Relaxed point defects in AlGa4N5 (I-4m2)

Each is one defect in a periodic cell, named by the atoms that it adds and removes. Nearby atoms may have rearranged, and its site needn't be the most stable one. Unless it was free, the lattice is the bulk crystal's, which may come from another functional.

One N vacancy (Al9Ga36N44, charge +3), loosely relaxed in r2SCAN+rVV10:
89
Lattice="9.474 0 0 0 9.474 0 4.737 4.737 11.1456" pbc="T T T"
Al 0.001 0.007 0.002
Al 3.165 0.006 0
Al 0.001 3.15 0
Al 3.165 3.15 -0.001
Al 0.001 6.314 -0.001
N 3.163 1.578 1.047
N 6.314 1.579 1.045
N 9.476 1.579 1.048
N 3.17 4.734 1.035
N 6.306 4.734 1.032
N 9.476 4.733 1.041
N 3.169 7.896 1.035
N 6.306 7.896 1.032
N 9.475 7.897 1.041
Ga 1.6 4.764 2.14
Ga 7.875 4.764 2.137
Ga 1.599 7.864 2.14
Ga 7.874 7.865 2.136
Ga 1.585 1.58 2.154
Ga 4.74 1.581 2.184
Ga 7.892 1.579 2.152
Ga 4.739 4.74 2.183
Ga 4.739 7.895 2.183
N 1.599 3.15 3.311
N 7.88 3.15 3.308
N 4.739 3.158 3.318
N 1.581 6.314 3.315
N 4.737 6.318 3.311
N 7.892 6.315 3.312
N 1.598 9.481 3.309
N 4.74 9.478 3.319
N 7.88 9.481 3.306
Ga 9.475 3.449 4.221
Ga 9.475 9.176 4.219
Ga 3.177 3.183 4.443
Ga 6.301 3.184 4.441
Ga 3.169 6.315 4.439
Ga 6.304 6.314 4.438
Ga 9.472 6.313 4.417
Ga 3.176 9.448 4.442
Ga 6.303 9.449 4.441
N 3.16 4.739 5.573
N 6.313 4.739 5.571
N 9.473 4.729 5.589
N 3.16 7.892 5.572
N 6.314 7.892 5.57
N 9.475 7.898 5.589
N 3.154 11.052 5.555
N 6.322 11.054 5.553
Ga 4.738 4.748 6.705
Ga 7.869 4.751 6.7
Ga 11.077 4.75 6.702
Ga 4.737 7.882 6.704
Ga 7.87 7.876 6.7
Ga 11.078 7.876 6.703
Ga 4.738 11.053 6.725
Ga 7.603 11.052 6.92
Ga 11.349 11.052 6.924
N 4.738 6.315 7.833
N 7.897 6.313 7.824
N 11.051 6.313 7.825
N 4.739 9.471 7.828
N 7.903 9.456 7.831
N 11.045 9.456 7.835
N 4.738 12.634 7.83
N 7.902 12.647 7.833
N 11.045 12.647 7.837
Ga 6.315 6.314 8.961
Ga 9.473 6.313 8.959
Ga 12.634 6.314 8.96
Ga 6.29 9.453 9.004
Ga 9.472 9.467 8.989
Ga 12.662 9.453 9.003
Ga 9.473 12.634 8.991
Ga 6.289 12.652 9.006
Ga 12.662 12.652 9.006
N 6.319 4.747 10.111
N 9.474 4.739 10.098
N 12.63 4.748 10.111
N 6.319 7.884 10.109
N 9.474 7.889 10.097
N 12.631 7.884 10.109
N 6.32 11.052 10.103
N 9.474 11.05 10.095
N 12.631 11.052 10.102
Al 11.046 4.743 11.144
Al 11.047 7.887 11.143
Al 7.903 11.052 11.144
Al 11.047 11.052 11.141

One N vacancy (Al9Ga36N44, charge -3), loosely relaxed in r2SCAN+rVV10:
89
Lattice="9.474 0 0 0 9.474 0 4.737 4.737 11.1456" pbc="T T T"
Al 6.305 3.174 0.017
Al 3.178 9.448 0.022
N 3.166 1.572 1.042
N 6.311 1.58 1.041
N 9.474 1.58 1.022
N 3.163 4.726 1.043
N 9.485 4.74 1.04
N 6.316 7.901 1.041
N 9.468 7.889 1.039
N 6.303 4.758 1.062
N 3.178 7.866 1.067
Ga 1.569 1.589 2.16
Ga 4.74 1.577 2.181
Ga 7.906 1.572 2.163
Ga 1.581 4.736 2.18
Ga 4.733 4.743 2.199
Ga 7.904 4.739 2.176
Ga 1.575 7.891 2.178
Ga 4.748 7.881 2.2
Ga 7.899 7.895 2.179
N 4.743 3.149 3.308
N 7.923 3.145 3.286
N 1.593 3.157 3.312
N 1.574 6.31 3.308
N 4.741 6.312 3.33
N 7.905 6.321 3.307
N 1.55 9.491 3.281
N 4.733 9.478 3.307
N 7.883 9.475 3.309
Ga 6.338 3.143 4.422
Ga 9.485 3.165 4.447
Ga 3.133 9.493 4.416
Ga 9.463 9.459 4.445
Ga 3.178 3.178 4.47
Ga 3.157 6.312 4.471
Ga 6.324 6.317 4.468
Ga 9.475 6.314 4.457
Ga 6.299 9.45 4.467
N 6.412 4.699 5.49
N 3.046 7.942 5.475
N 3.19 4.733 5.59
N 9.499 4.735 5.584
N 6.284 7.895 5.585
N 9.445 7.891 5.587
N 6.32 11.049 5.558
N 9.475 11.048 5.565
N 3.154 11.055 5.56
Ga 11.097 4.75 6.723
Ga 7.892 4.755 6.722
Ga 7.847 7.873 6.726
Ga 11.055 7.871 6.721
Ga 11.058 11.048 6.703
Ga 4.739 11.052 6.706
Ga 7.89 11.051 6.701
Ga 4.903 4.995 6.773
Ga 4.562 7.649 6.754
N 4.742 9.453 7.802
N 7.901 9.478 7.83
N 11.048 9.475 7.833
N 4.731 12.649 7.803
N 7.901 12.623 7.831
N 11.046 12.619 7.83
N 7.877 6.317 7.869
N 11.077 6.305 7.867
Ga 6.069 6.147 8.927
Ga 12.893 6.464 8.91
Ga 6.3 9.435 8.944
Ga 12.652 9.463 8.949
Ga 6.298 12.634 8.949
Ga 12.647 12.66 8.946
Ga 9.477 6.311 8.962
Ga 9.474 9.466 8.962
Ga 9.474 12.632 8.961
N 9.479 4.726 10.119
N 12.621 4.74 10.098
N 6.33 7.886 10.102
N 9.475 7.897 10.119
N 6.318 11.029 10.098
N 9.475 11.049 10.111
N 12.633 11.066 10.1
N 6.364 4.621 10.207
N 12.598 7.988 10.192
Al 4.736 4.738 11.111
Al 11.07 4.746 11.123
Al 4.742 7.89 11.112
Al 7.884 7.879 11.124
Al 7.89 11.041 11.143
Al 4.739 11.051 11.132
Al 11.06 11.058 11.141

One N vacancy (Al9Ga36N44, charge +1), loosely relaxed in r2SCAN+rVV10:
89
Lattice="9.474 0 0 0 9.474 0 4.737 4.737 11.1456" pbc="T T T"
Al 3.163 0.002 0.002
Al 6.314 0.003 0.001
Al 3.163 3.151 0.002
Al 6.313 3.151 0.002
Al 9.474 3.152 0.011
Al 0.001 6.312 0.002
Al 9.475 9.473 0.01
N 3.157 1.577 1.043
N 6.319 1.577 1.042
N 3.155 4.732 1.034
N 6.323 4.732 1.034
N 9.476 4.732 1.04
N 3.156 7.895 1.034
N 6.324 7.896 1.033
N 9.476 7.894 1.04
N 9.474 1.575 1.051
Ga 1.582 1.577 2.194
Ga 4.739 1.579 2.185
Ga 7.892 1.575 2.194
Ga 1.582 4.734 2.184
Ga 4.74 4.734 2.175
Ga 7.897 4.733 2.184
Ga 1.582 7.894 2.183
Ga 4.741 7.898 2.174
Ga 7.897 7.893 2.184
N 1.584 3.161 3.324
N 4.738 3.161 3.317
N 7.892 3.159 3.323
N 1.581 6.315 3.313
N 4.739 6.317 3.306
N 7.896 6.313 3.314
N 1.583 9.468 3.323
N 4.738 9.471 3.316
N 7.892 9.466 3.324
Ga 3.165 3.155 4.446
Ga 6.312 3.151 4.445
Ga 9.474 3.152 4.444
Ga 3.159 6.313 4.428
Ga 6.317 6.311 4.43
Ga 9.475 6.311 4.438
Ga 3.163 9.477 4.443
Ga 6.312 9.474 4.444
Ga 9.474 9.472 4.445
N 6.314 4.746 5.586
N 9.476 4.735 5.572
N 3.166 4.75 5.587
N 3.163 7.879 5.584
N 6.312 7.878 5.586
N 9.474 7.888 5.571
N 6.318 11.049 5.579
N 9.475 11.049 5.574
N 3.159 11.051 5.578
Ga 4.741 4.716 6.694
Ga 7.905 4.726 6.7
Ga 11.047 4.727 6.699
Ga 4.737 7.915 6.688
Ga 7.904 7.9 6.7
Ga 11.046 7.901 6.698
Ga 4.738 11.051 6.69
Ga 7.901 11.051 6.704
Ga 11.049 11.051 6.703
N 7.885 6.313 7.823
N 11.062 6.314 7.821
N 4.737 9.46 7.839
N 7.896 9.471 7.831
N 11.053 9.47 7.83
N 4.738 12.638 7.839
N 7.896 12.629 7.832
N 11.053 12.63 7.831
Ga 6.333 6.312 8.972
Ga 9.475 6.312 8.974
Ga 12.614 6.314 8.969
Ga 6.325 9.477 8.963
Ga 9.475 9.473 8.963
Ga 12.624 9.477 8.963
Ga 6.324 12.621 8.964
Ga 9.475 12.625 8.963
Ga 12.624 12.622 8.964
N 6.306 4.739 10.092
N 9.475 4.734 10.1
N 12.645 4.741 10.09
N 6.305 7.886 10.092
N 9.475 7.891 10.101
N 12.643 7.887 10.091
N 6.315 11.049 10.103
N 9.476 11.049 10.104
N 12.635 11.05 10.102
Al 7.897 11.05 11.144
Al 11.054 11.05 11.144

One N vacancy (Al9Ga36N44, charge -1), loosely relaxed in r2SCAN+rVV10:
89
Lattice="9.474 0 0 0 9.474 0 4.737 4.737 11.1456" pbc="T T T"
Al 6.315 0.002 -0.001
Al 9.474 0.005 0.004
Al 6.314 3.156 0
Al 9.474 3.15 0.004
N 3.175 1.579 1.029
N 6.302 1.579 1.03
N 9.475 1.577 1.043
N 3.169 4.739 1.032
N 6.308 4.739 1.034
N 9.475 4.737 1.035
N 3.171 7.892 1.031
N 6.308 7.892 1.033
N 9.475 7.891 1.033
Ga 1.6 1.579 2.164
Ga 4.738 1.577 2.193
Ga 7.876 1.578 2.168
Ga 1.585 4.744 2.175
Ga 4.737 4.726 2.196
Ga 7.893 4.743 2.178
Ga 1.586 7.886 2.173
Ga 4.739 7.905 2.194
Ga 7.893 7.887 2.176
N 4.739 3.145 3.342
N 1.628 3.172 3.263
N 7.848 3.171 3.268
N 1.581 6.315 3.31
N 4.738 6.316 3.314
N 7.893 6.315 3.312
N 1.631 9.458 3.258
N 4.74 9.485 3.343
N 7.849 9.459 3.264
Ga 9.476 2.912 4.332
Ga 9.479 9.707 4.328
Ga 3.157 6.314 4.442
Ga 6.317 6.314 4.443
Ga 9.474 6.314 4.439
Ga 3.139 3.142 4.461
Ga 6.337 3.143 4.464
Ga 3.138 9.485 4.46
Ga 6.339 9.486 4.464
N 9.476 4.63 5.517
N 9.476 7.997 5.517
N 3.162 4.737 5.57
N 6.314 4.738 5.573
N 3.161 7.891 5.57
N 6.315 7.891 5.573
N 3.053 11.051 5.624
N 6.421 11.052 5.628
Ga 4.737 4.736 6.701
Ga 7.91 4.715 6.681
Ga 11.041 4.715 6.68
Ga 4.738 7.895 6.7
Ga 7.911 7.914 6.681
Ga 11.042 7.914 6.681
Ga 4.735 11.052 6.704
Ga 8.134 11.056 6.814
Ga 10.811 11.055 6.81
N 4.737 6.315 7.83
N 7.909 6.314 7.801
N 11.043 6.314 7.8
N 4.736 9.471 7.832
N 4.736 12.633 7.832
N 7.88 9.426 7.878
N 11.065 9.426 7.876
N 7.879 12.68 7.883
N 11.067 12.679 7.88
Ga 6.328 6.316 8.948
Ga 9.477 6.317 8.95
Ga 12.622 6.315 8.949
Ga 6.308 9.467 8.968
Ga 9.473 9.456 8.976
Ga 12.638 9.468 8.965
Ga 6.307 12.635 8.97
Ga 12.639 12.635 8.967
Ga 9.474 12.654 8.977
N 6.313 4.747 10.111
N 12.635 4.746 10.11
N 9.475 4.755 10.114
N 6.314 7.885 10.111
N 9.475 7.881 10.113
N 12.634 7.886 10.11
N 6.313 11.051 10.109
N 9.474 11.055 10.1
N 12.633 11.051 10.108
Al 7.898 4.739 11.144
Al 7.898 7.893 11.144
Al 4.736 11.051 11.144
Al 7.902 11.052 11.139
Al 11.046 11.052 11.14

One N vacancy (Al9Ga36N44, charge +2, atomic moments summing to 0.5 μB), loosely relaxed in r2SCAN+rVV10:
89
Lattice="9.474 0 0 0 9.474 0 4.737 4.737 11.1456" pbc="T T T"
Al 3.161 0.001 -0.001
Al 3.161 3.154 -0.001
Al 3.16 6.314 0.003
Al 6.316 6.314 0.002
N 3.162 1.578 1.041
N 6.317 1.577 1.041
N 9.477 1.578 1.039
N 3.164 4.732 1.042
N 6.316 4.733 1.041
N 9.477 4.734 1.041
N 3.163 7.896 1.042
N 6.317 7.897 1.042
N 9.477 7.897 1.042
Ga 1.585 1.581 2.16
Ga 4.74 1.58 2.18
Ga 7.895 1.581 2.159
Ga 4.74 4.74 2.182
Ga 1.588 4.753 2.161
Ga 7.893 4.753 2.161
Ga 1.588 7.881 2.162
Ga 4.74 7.893 2.182
Ga 7.892 7.881 2.162
N 1.589 3.149 3.317
N 7.889 3.149 3.316
N 4.739 3.157 3.314
N 1.582 6.317 3.315
N 4.738 6.317 3.312
N 7.895 6.317 3.315
N 1.59 9.487 3.315
N 4.739 9.477 3.313
N 7.89 9.487 3.316
Ga 9.475 3.306 4.333
Ga 9.478 9.327 4.333
Ga 3.173 3.174 4.441
Ga 6.303 3.175 4.44
Ga 3.166 6.315 4.439
Ga 6.309 6.315 4.439
Ga 9.475 6.315 4.419
Ga 3.173 9.456 4.439
Ga 6.304 9.455 4.439
N 3.16 4.738 5.572
N 6.315 4.738 5.571
N 9.475 4.733 5.587
N 3.159 7.893 5.572
N 6.314 7.893 5.571
N 9.475 7.899 5.585
N 3.153 11.052 5.558
N 6.319 11.052 5.556
Ga 4.738 4.744 6.704
Ga 7.877 4.75 6.702
Ga 11.072 4.75 6.704
Ga 4.737 7.886 6.704
Ga 7.878 7.88 6.702
Ga 11.071 7.88 6.704
Ga 4.736 11.052 6.723
Ga 7.745 11.053 6.811
Ga 11.197 11.051 6.809
N 4.737 6.315 7.831
N 7.897 6.315 7.828
N 11.051 6.315 7.83
N 4.736 9.471 7.828
N 7.904 9.465 7.826
N 11.04 9.465 7.828
N 4.736 12.632 7.828
N 7.903 12.64 7.827
N 11.04 12.638 7.826
Ga 6.314 6.313 8.961
Ga 9.473 6.312 8.964
Ga 12.634 6.313 8.961
Ga 6.3 9.465 8.982
Ga 9.471 9.467 8.984
Ga 12.645 9.465 8.981
Ga 6.3 12.635 8.982
Ga 9.472 12.631 8.983
Ga 12.645 12.635 8.98
N 6.32 4.737 10.102
N 9.475 4.735 10.102
N 12.63 4.737 10.101
N 6.32 7.89 10.102
N 9.474 7.891 10.102
N 12.63 7.891 10.102
N 9.475 11.05 10.104
N 6.319 11.051 10.102
N 12.631 11.051 10.101
Al 4.738 4.737 11.14
Al 11.052 4.737 11.144
Al 4.738 7.893 11.141
Al 11.051 7.891 11.144
Al 4.738 11.052 11.144

One N vacancy (Al9Ga36N44, charge -2, atomic moments summing to 0.6 μB), loosely relaxed in r2SCAN+rVV10:
89
Lattice="9.474 0 0 0 9.474 0 4.737 4.737 11.1456" pbc="T T T"
Al 6.307 3.168 0.013
Al 3.172 9.457 0.013
N 3.164 1.574 1.043
N 6.314 1.579 1.044
N 9.475 1.579 1.028
N 3.164 4.734 1.045
N 9.482 4.743 1.042
N 6.315 7.893 1.045
N 9.473 7.886 1.042
N 6.309 4.751 1.056
N 3.171 7.875 1.058
Ga 1.572 1.584 2.17
Ga 4.739 1.577 2.183
Ga 7.906 1.576 2.17
Ga 1.58 4.737 2.181
Ga 4.736 4.742 2.195
Ga 7.903 4.74 2.178
Ga 1.577 7.892 2.18
Ga 4.743 7.884 2.196
Ga 7.9 7.894 2.18
N 1.582 3.156 3.31
N 4.739 3.151 3.31
N 7.915 3.151 3.296
N 1.57 6.312 3.307
N 4.739 6.313 3.326
N 7.907 6.319 3.306
N 1.561 9.483 3.295
N 4.736 9.477 3.31
N 7.893 9.475 3.308
Ga 6.33 3.144 4.428
Ga 6.33 6.316 4.449
Ga 3.145 9.486 4.428
Ga 3.165 3.164 4.456
Ga 9.48 3.167 4.452
Ga 3.146 6.31 4.451
Ga 9.474 6.314 4.456
Ga 6.311 9.463 4.454
Ga 9.468 9.459 4.45
N 6.385 4.708 5.505
N 3.08 7.923 5.499
N 3.155 4.726 5.56
N 9.485 4.742 5.593
N 6.318 7.9 5.558
N 9.46 7.886 5.595
N 6.32 11.048 5.564
N 9.476 11.049 5.568
N 3.155 11.053 5.565
Ga 11.084 4.748 6.721
Ga 7.881 4.751 6.721
Ga 4.815 4.984 6.68
Ga 4.653 7.646 6.673
Ga 7.86 7.876 6.723
Ga 11.065 7.875 6.722
Ga 4.739 11.05 6.703
Ga 11.056 11.049 6.703
Ga 7.894 11.05 6.701
N 4.739 9.407 7.788
N 7.9 9.475 7.83
N 11.05 9.474 7.832
N 7.899 12.625 7.83
N 11.048 12.624 7.83
N 4.734 12.691 7.789
N 7.834 6.314 7.878
N 11.12 6.309 7.876
Ga 6.303 9.442 8.943
Ga 12.649 9.455 8.947
Ga 6.302 12.643 8.945
Ga 12.645 12.655 8.945
Ga 6.069 6.235 9.002
Ga 9.477 6.312 8.964
Ga 12.888 6.383 8.999
Ga 9.474 9.468 8.961
Ga 9.474 12.63 8.96
N 9.478 4.728 10.114
N 12.618 4.715 10.124
N 6.334 7.91 10.124
N 9.475 7.897 10.115
N 6.313 11.04 10.087
N 9.475 11.05 10.108
N 12.638 11.058 10.089
N 6.349 4.653 10.18
N 12.607 7.965 10.175
Al 11.059 4.738 11.138
Al 4.742 7.899 11.131
Al 7.893 7.888 11.138
Al 7.889 11.046 11.139
Al 4.739 11.051 11.133
Al 11.062 11.055 11.139
Al 4.736 14.203 11.131

One Ga vacancy (Al9Ga35N45, charge -3), loosely relaxed in r2SCAN+rVV10:
89
Lattice="9.474 0 0 0 9.474 0 4.737 4.737 11.1456" pbc="T T T"
N 9.473 1.577 1.044
N 3.141 4.738 1.04
N 6.331 4.739 1.042
N 9.474 4.736 1.039
N 9.474 7.896 1.044
N 3.131 1.569 1.059
N 6.339 1.569 1.06
N 3.133 7.906 1.058
N 6.34 7.907 1.06
Ga 4.735 4.74 2.139
Ga 1.577 1.574 2.188
Ga 4.735 1.582 2.157
Ga 7.895 1.574 2.189
Ga 1.583 4.738 2.17
Ga 7.891 4.738 2.17
Ga 1.577 7.899 2.187
Ga 4.736 7.897 2.158
Ga 7.896 7.899 2.188
N 1.571 3.164 3.312
N 4.736 3.171 3.29
N 7.902 3.164 3.312
N 1.571 6.311 3.313
N 4.737 6.309 3.291
N 7.903 6.311 3.313
N 1.568 9.474 3.33
N 4.737 9.477 3.307
N 7.907 9.474 3.331
Ga 3.161 3.157 4.43
Ga 6.311 3.156 4.43
Ga 3.162 6.315 4.431
Ga 6.311 6.313 4.431
Ga 9.473 3.152 4.455
Ga 9.474 6.321 4.456
Ga 3.159 9.473 4.453
Ga 6.314 9.473 4.452
Ga 9.475 9.473 4.479
N 3.167 7.876 5.548
N 6.305 7.875 5.547
N 3.168 11.071 5.547
N 6.305 11.07 5.547
N 3.157 4.736 5.561
N 6.315 4.734 5.562
N 9.474 4.736 5.57
N 9.475 7.882 5.571
N 9.475 11.065 5.57
Ga 4.735 4.736 6.699
Ga 7.898 4.736 6.715
Ga 11.049 4.737 6.716
Ga 4.737 7.909 6.703
Ga 7.901 7.937 6.739
Ga 11.046 7.936 6.742
Ga 4.737 11.035 6.705
Ga 7.902 11.009 6.738
Ga 11.047 11.012 6.74
N 4.735 6.312 7.826
N 7.892 6.311 7.82
N 11.053 6.31 7.823
N 4.736 9.471 7.842
N 7.812 9.474 7.762
N 11.138 9.474 7.762
N 4.735 12.632 7.827
N 7.891 12.635 7.82
N 11.054 12.636 7.822
Ga 6.374 9.474 8.936
Ga 12.573 9.474 8.938
Ga 6.326 6.327 8.957
Ga 12.62 6.326 8.96
Ga 9.471 6.38 8.994
Ga 6.325 12.62 8.959
Ga 9.471 12.568 8.993
Ga 12.62 12.621 8.961
N 6.311 4.737 10.101
N 9.472 4.737 10.095
N 12.633 4.737 10.104
N 6.307 7.89 10.11
N 12.636 7.891 10.112
N 6.307 11.057 10.11
N 12.636 11.058 10.112
N 9.471 7.786 10.202
N 9.471 11.162 10.199
Al 4.736 4.737 11.141
Al 7.904 4.738 11.136
Al 11.038 4.738 11.137
Al 4.735 7.896 11.131
Al 7.928 7.902 11.107
Al 11.014 7.902 11.108
Al 7.928 11.048 11.107
Al 11.014 11.047 11.107
Al 4.736 11.05 11.131

One Ga vacancy (Al9Ga35N45, charge -2, atomic moments summing to 0.7 μB), relaxed in r2SCAN+rVV10:
89
Lattice="9.474 0 0 0 9.474 0 4.737 4.737 11.1456" pbc="T T T"
N 9.475 1.576 1.045
N 3.145 4.74 1.039
N 6.327 4.736 1.04
N 9.474 4.736 1.04
N 9.473 7.896 1.044
N 3.14 1.574 1.053
N 6.337 1.568 1.058
N 3.138 7.906 1.054
N 6.331 7.9 1.052
Ga 1.579 1.575 2.187
Ga 4.737 1.581 2.164
Ga 7.898 1.574 2.189
Ga 1.582 4.737 2.174
Ga 4.735 4.739 2.151
Ga 7.892 4.738 2.174
Ga 1.576 7.899 2.188
Ga 4.735 7.899 2.165
Ga 7.895 7.899 2.187
N 1.572 3.162 3.312
N 4.734 3.167 3.296
N 7.899 3.163 3.312
N 1.573 6.312 3.313
N 4.737 6.313 3.296
N 7.899 6.313 3.313
N 1.571 9.474 3.327
N 4.735 9.477 3.31
N 7.902 9.473 3.329
Ga 3.159 3.154 4.433
Ga 6.31 3.16 4.43
Ga 9.472 3.154 4.449
Ga 3.161 6.311 4.431
Ga 6.312 6.317 4.434
Ga 9.472 6.319 4.45
Ga 3.158 9.471 4.45
Ga 6.312 9.475 4.451
Ga 9.473 9.474 4.469
N 3.157 4.733 5.563
N 6.313 4.738 5.563
N 9.473 4.736 5.569
N 3.169 7.877 5.553
N 6.311 7.883 5.556
N 9.476 7.885 5.572
N 3.16 11.062 5.558
N 6.302 11.07 5.552
N 9.471 11.063 5.571
Ga 4.735 4.736 6.699
Ga 7.894 4.743 6.705
Ga 11.051 4.733 6.707
Ga 4.739 7.902 6.703
Ga 7.906 7.928 6.732
Ga 11.05 7.908 6.725
Ga 4.734 11.041 6.704
Ga 7.894 11.037 6.724
Ga 11.039 11.022 6.732
N 4.737 6.312 7.828
N 7.894 6.315 7.821
N 11.056 6.304 7.822
N 4.736 9.471 7.839
N 7.791 9.489 7.756
N 11.163 9.461 7.756
N 4.733 12.631 7.828
N 7.888 12.644 7.82
N 11.053 12.633 7.822
Ga 6.325 6.324 8.958
Ga 12.625 6.319 8.96
Ga 9.475 6.366 8.974
Ga 6.359 9.475 8.955
Ga 12.592 9.467 8.96
Ga 6.321 12.626 8.959
Ga 9.469 12.59 8.969
Ga 12.622 12.622 8.961
N 6.312 4.738 10.102
N 9.472 4.738 10.095
N 12.633 4.734 10.104
N 6.311 7.892 10.11
N 12.642 7.886 10.113
N 6.303 11.058 10.11
N 12.635 11.053 10.11
N 9.482 7.781 10.193
N 9.464 11.175 10.19
Al 4.736 4.736 11.143
Al 7.901 4.74 11.138
Al 11.043 4.737 11.14
Al 4.739 7.893 11.14
Al 7.92 7.906 11.115
Al 11.035 7.897 11.121
Al 7.908 11.049 11.119
Al 11.027 11.043 11.115
Al 14.207 11.051 11.139

One Al vacancy (Al8Ga36N45, charge -3), relaxed in r2SCAN+rVV10:
89
Lattice="9.474 0 0 0 9.474 0 4.737 4.737 11.1456" pbc="T T T"
Al 9.472 3.135 0.017
Al 3.147 3.151 0.001
Al 6.325 3.15 0
Al 3.146 6.328 -0.001
Al 9.472 6.346 0.018
N 3.166 1.585 1.05
N 6.308 1.585 1.049
N 3.159 4.74 1.041
N 6.313 4.739 1.04
N 9.472 4.74 1.027
N 3.166 7.894 1.049
N 6.308 7.893 1.049
N 9.475 1.738 1.14
N 9.473 7.743 1.142
Ga 1.537 1.577 2.143
Ga 7.938 1.575 2.141
Ga 1.536 7.908 2.142
Ga 7.937 7.906 2.143
Ga 4.737 1.582 2.175
Ga 1.56 4.741 2.18
Ga 4.737 4.738 2.182
Ga 7.91 4.74 2.18
Ga 4.737 7.895 2.174
N 1.602 3.174 3.34
N 4.738 3.163 3.325
N 7.875 3.173 3.339
N 1.601 6.309 3.338
N 4.737 6.315 3.325
N 7.873 6.308 3.34
N 1.592 9.48 3.313
N 4.738 9.476 3.315
N 7.885 9.478 3.313
Ga 9.475 3.161 4.426
Ga 9.475 6.314 4.426
Ga 3.154 9.474 4.43
Ga 6.322 9.475 4.429
Ga 9.475 9.475 4.406
Ga 3.159 3.167 4.455
Ga 6.317 3.167 4.455
Ga 3.157 6.31 4.454
Ga 6.315 6.31 4.455
N 9.473 7.906 5.549
N 9.473 11.044 5.55
N 3.168 4.739 5.595
N 6.306 4.739 5.596
N 9.474 4.738 5.572
N 3.164 7.902 5.573
N 6.309 7.903 5.572
N 3.164 11.048 5.573
N 6.31 11.048 5.572
Ga 4.737 4.737 6.739
Ga 7.898 4.738 6.719
Ga 11.051 4.737 6.718
Ga 4.737 7.89 6.716
Ga 7.902 7.897 6.69
Ga 11.044 7.896 6.69
Ga 4.738 11.058 6.715
Ga 7.902 11.055 6.691
Ga 11.044 11.054 6.69
N 4.734 6.327 7.832
N 7.904 6.339 7.805
N 11.039 6.338 7.805
N 4.737 9.475 7.83
N 7.898 9.476 7.82
N 11.05 9.474 7.82
N 4.733 12.62 7.832
N 7.903 12.612 7.807
N 11.038 12.611 7.806
Ga 6.306 6.276 9.002
Ga 9.471 6.302 8.965
Ga 12.637 6.275 9.003
Ga 6.318 9.475 8.97
Ga 9.474 9.475 8.963
Ga 12.63 9.475 8.97
Ga 6.304 12.677 9.003
Ga 9.471 12.651 8.965
Ga 12.636 12.676 9.003
N 6.468 4.74 10.003
N 12.472 4.738 10.004
N 9.471 4.74 10.117
N 6.319 7.906 10.096
N 9.473 7.899 10.106
N 12.627 7.905 10.095
N 6.317 11.047 10.096
N 12.627 11.046 10.095
N 9.472 11.053 10.105
Al 7.865 4.74 11.128
Al 11.076 4.739 11.128
Al 11.062 11.065 11.144

One Al vacancy (Al8Ga36N45, charge -2, atomic moments summing to 0.7 μB), relaxed in r2SCAN+rVV10:
89
Lattice="9.474 0 0 0 9.474 0 4.737 4.737 11.1456" pbc="T T T"
Al 6.326 0.006 0.002
Al 3.149 3.151 0
Al 6.32 3.154 -0.001
Al 3.152 6.322 0
Al 3.145 9.472 0.004
N 3.159 4.737 1.041
N 6.315 4.741 1.039
N 9.474 4.739 1.034
N 6.31 7.895 1.049
N 3.163 1.583 1.05
N 6.302 1.588 1.052
N 9.464 1.749 1.14
N 9.483 7.733 1.14
N 3.17 7.889 1.052
Ga 1.547 1.57 2.151
Ga 4.734 1.584 2.184
Ga 7.913 1.58 2.158
Ga 1.568 4.739 2.181
Ga 4.738 4.738 2.183
Ga 7.906 4.742 2.181
Ga 1.557 7.902 2.156
Ga 4.74 7.891 2.183
Ga 7.926 7.91 2.15
N 1.594 3.167 3.33
N 4.736 3.164 3.325
N 7.877 3.174 3.335
N 1.598 6.307 3.334
N 4.738 6.313 3.325
N 7.88 6.313 3.33
N 1.589 9.476 3.311
N 4.736 9.475 3.316
N 7.886 9.48 3.311
Ga 9.474 3.161 4.43
Ga 9.474 6.313 4.429
Ga 3.155 9.475 4.435
Ga 6.319 9.475 4.433
Ga 9.474 9.475 4.414
Ga 3.156 3.165 4.453
Ga 6.314 3.168 4.455
Ga 3.159 6.31 4.454
Ga 6.317 6.312 4.452
N 3.165 4.737 5.593
N 6.31 4.74 5.593
N 9.474 4.737 5.573
N 3.161 7.9 5.573
N 6.311 7.901 5.572
N 9.471 7.902 5.551
N 9.474 11.047 5.553
N 3.162 11.05 5.572
N 6.312 11.05 5.572
Ga 4.737 4.737 6.731
Ga 7.898 4.737 6.716
Ga 11.05 4.738 6.716
Ga 4.737 7.894 6.711
Ga 7.899 7.896 6.693
Ga 11.044 7.899 6.689
Ga 4.737 11.058 6.71
Ga 7.901 11.054 6.691
Ga 11.046 11.056 6.692
N 4.732 6.326 7.833
N 7.899 6.332 7.815
N 11.037 6.336 7.808
N 4.738 9.475 7.829
N 7.899 9.475 7.82
N 11.048 9.476 7.82
N 4.736 12.623 7.834
N 7.904 12.615 7.813
N 11.045 12.618 7.815
Ga 6.301 6.289 8.993
Ga 9.471 6.306 8.964
Ga 12.631 6.298 8.986
Ga 6.321 9.473 8.962
Ga 9.474 9.474 8.962
Ga 12.628 9.48 8.96
Ga 9.474 12.644 8.964
Ga 6.308 12.654 8.99
Ga 12.641 12.667 8.996
N 6.48 4.732 10.005
N 12.465 4.751 10.005
N 9.471 4.738 10.111
N 6.317 7.903 10.095
N 9.471 7.897 10.105
N 12.623 7.91 10.092
N 6.322 11.043 10.094
N 12.63 11.05 10.095
N 9.475 11.053 10.105
Al 14.205 7.888 11.14
Al 4.74 11.068 11.144
Al 11.061 11.064 11.144
